Relaxed crystal structures

Fe4(PO4)3 (Cc), relaxed in r2SCAN+U:
{"group": "Cc", "cell": {"a": 12.088, "b": 12.665, "c": 6.497, "beta": 115.03}, "sites": [["Fe", "4a", 0, 0.0037, 0], ["Fe", "4a", 0.0038, 0.2553, 0.0102], ["Fe", "4a", 0.2171, 0.3543, 0.8828], ["Fe", "4a", 0.2919, 0.154, 0.6472], ["P", "4a", 0.0076, 0.2101, 0.513], ["P", "4a", 0.2447, 0.3811, 0.3954], ["P", "4a", 0.2676, 0.1078, 0.135], ["O", "4a", 0.0491, 0.2756, 0.7284], ["O", "4a", 0.1074, 0.1303, 0.5141], ["O", "4a", 0.1293, 0.1074, 0.0755], ["O", "4a", 0.1655, 0.3357, 0.1585], ["O", "4a", 0.21, 0.4916, 0.4278], ["O", "4a", 0.2341, 0.3072, 0.5765], ["O", "4a", 0.2877, 0.1741, 0.9546], ["O", "4a", 0.3143, 0.0045, 0.6451], ["O", "4a", 0.3351, 0.161, 0.3703], ["O", "4a", 0.3821, 0.3792, 0.4329], ["O", "4a", 0.409, 0.3716, 1.0014], ["O", "4a", 0.4642, 0.2193, 0.8009]]}

Sr4Fe3O10 (I4/mmm), relaxed in r2SCAN+U:
{"group": "I4/mmm", "cell": {"a": 3.854, "c": 27.803}, "sites": [["Sr", "4e", 0, 0, 0.2985], ["Sr", "4e", 0, 0, 0.4315], ["Fe", "2a", 0, 0, 0], ["Fe", "4e", 0, 0, 0.1395], ["O", "4c", 0, 0.5, 0], ["O", "4e", 0, 0, 0.0704], ["O", "4e", 0, 0, 0.2086], ["O", "8g", 0, 0.5, 0.1386]]}

MnFe3O5 (Cmcm), relaxed in r2SCAN+U:
{"group": "Cmcm", "cell": {"a": 2.947, "b": 9.951, "c": 12.567}, "sites": [["Mn", "4c", 0, 0.4868, 0.25], ["Fe", "4a", 0, 0, 0], ["Fe", "8f", 0, 0.2622, 0.6127], ["O", "4c", 0, 0.8319, 0.25], ["O", "8f", 0, 0.0983, 0.1411], ["O", "8f", 0, 0.3501, 0.0475]]}
